Relaxed surfaces of CaMg3O4 (Cmmm)

Miller indices refer to the conventional cell with roughly a = 6.3 Å, b = 8.8 Å, c = 3.1 Å. A slab's termination, or an adsorbate's site, needn't be the most stable one. Unless it was free, the lattice is the bulk crystal's, which may come from another functional.

A (201) slab (5 Ca, 15 Mg and 20 O atoms), relaxed in r2SCAN:
40
Lattice="6.1855 0 0 0.001 6.1855 0 0 0 23.9257" pbc="T T F"
Ca 1.544 1.544 7.345
O 6.112 6.111 7.474
O 3.152 3.152 7.582
Mg 4.605 1.583 7.731
O 6.13 3.142 7.683
Mg 1.584 4.605 7.731
Mg 4.628 4.627 7.679
O 3.143 6.129 7.683
O 4.579 4.578 9.723
Ca 0.012 0.012 9.754
Mg 3.074 0.028 9.781
O 1.608 1.607 9.774
O 4.58 1.607 9.808
Mg 0.029 3.074 9.781
Mg 3.082 3.081 9.787
O 1.608 4.58 9.808
O 3.032 3.032 11.895
O 0.07 0.07 12.031
O 3.032 0.069 11.963
Mg 1.551 1.551 11.963
Mg 4.644 1.551 11.963
O 0.07 3.032 11.963
Mg 1.551 4.643 11.963
Ca 4.644 4.643 11.963
Mg 0.02 0.02 14.139
Mg 3.073 0.027 14.145
O 4.707 1.494 14.117
Mg 0.028 3.073 14.145
O 1.495 4.707 14.117
O 1.494 1.494 14.151
Ca 3.089 3.089 14.172
O 4.709 4.709 14.203
Mg 4.682 1.518 16.195
O 6.145 3.157 16.243
Mg 1.519 4.682 16.195
Mg 4.66 4.659 16.247
O 3.158 6.144 16.243
O 6.136 6.135 16.344
O 3.176 3.176 16.452
Ca 1.558 1.558 16.581

A (010) slab (3 Ca, 9 Mg and 12 O atoms), relaxed in r2SCAN with the first 8 atoms held:
24
Lattice="3.0887 0 0 0 6.1945 0 0 0 26.0308" pbc="T T F"
Mg 0 0 11.883
O 1.544 1.437 11.883
Ca 0 3.097 11.883
O 1.544 4.757 11.883
O 0 0 13.993
Mg 1.544 1.549 14.07
O 0 3.097 14.147
Mg 1.544 4.646 14.07
Ca 0 0 7.386
O 1.544 1.672 7.555
O 1.544 4.523 7.555
Mg 0 3.097 7.657
O 0 0 9.715
Mg 1.544 1.522 9.691
O 0 3.097 9.659
Mg 1.544 4.672 9.691
Ca 0 0 16.268
O 1.544 1.667 16.252
Mg 0 3.097 16.254
O 1.544 4.527 16.252
Mg 1.544 1.586 18.399
O 0 3.097 18.418
Mg 1.544 4.608 18.399
O 0 0 18.526
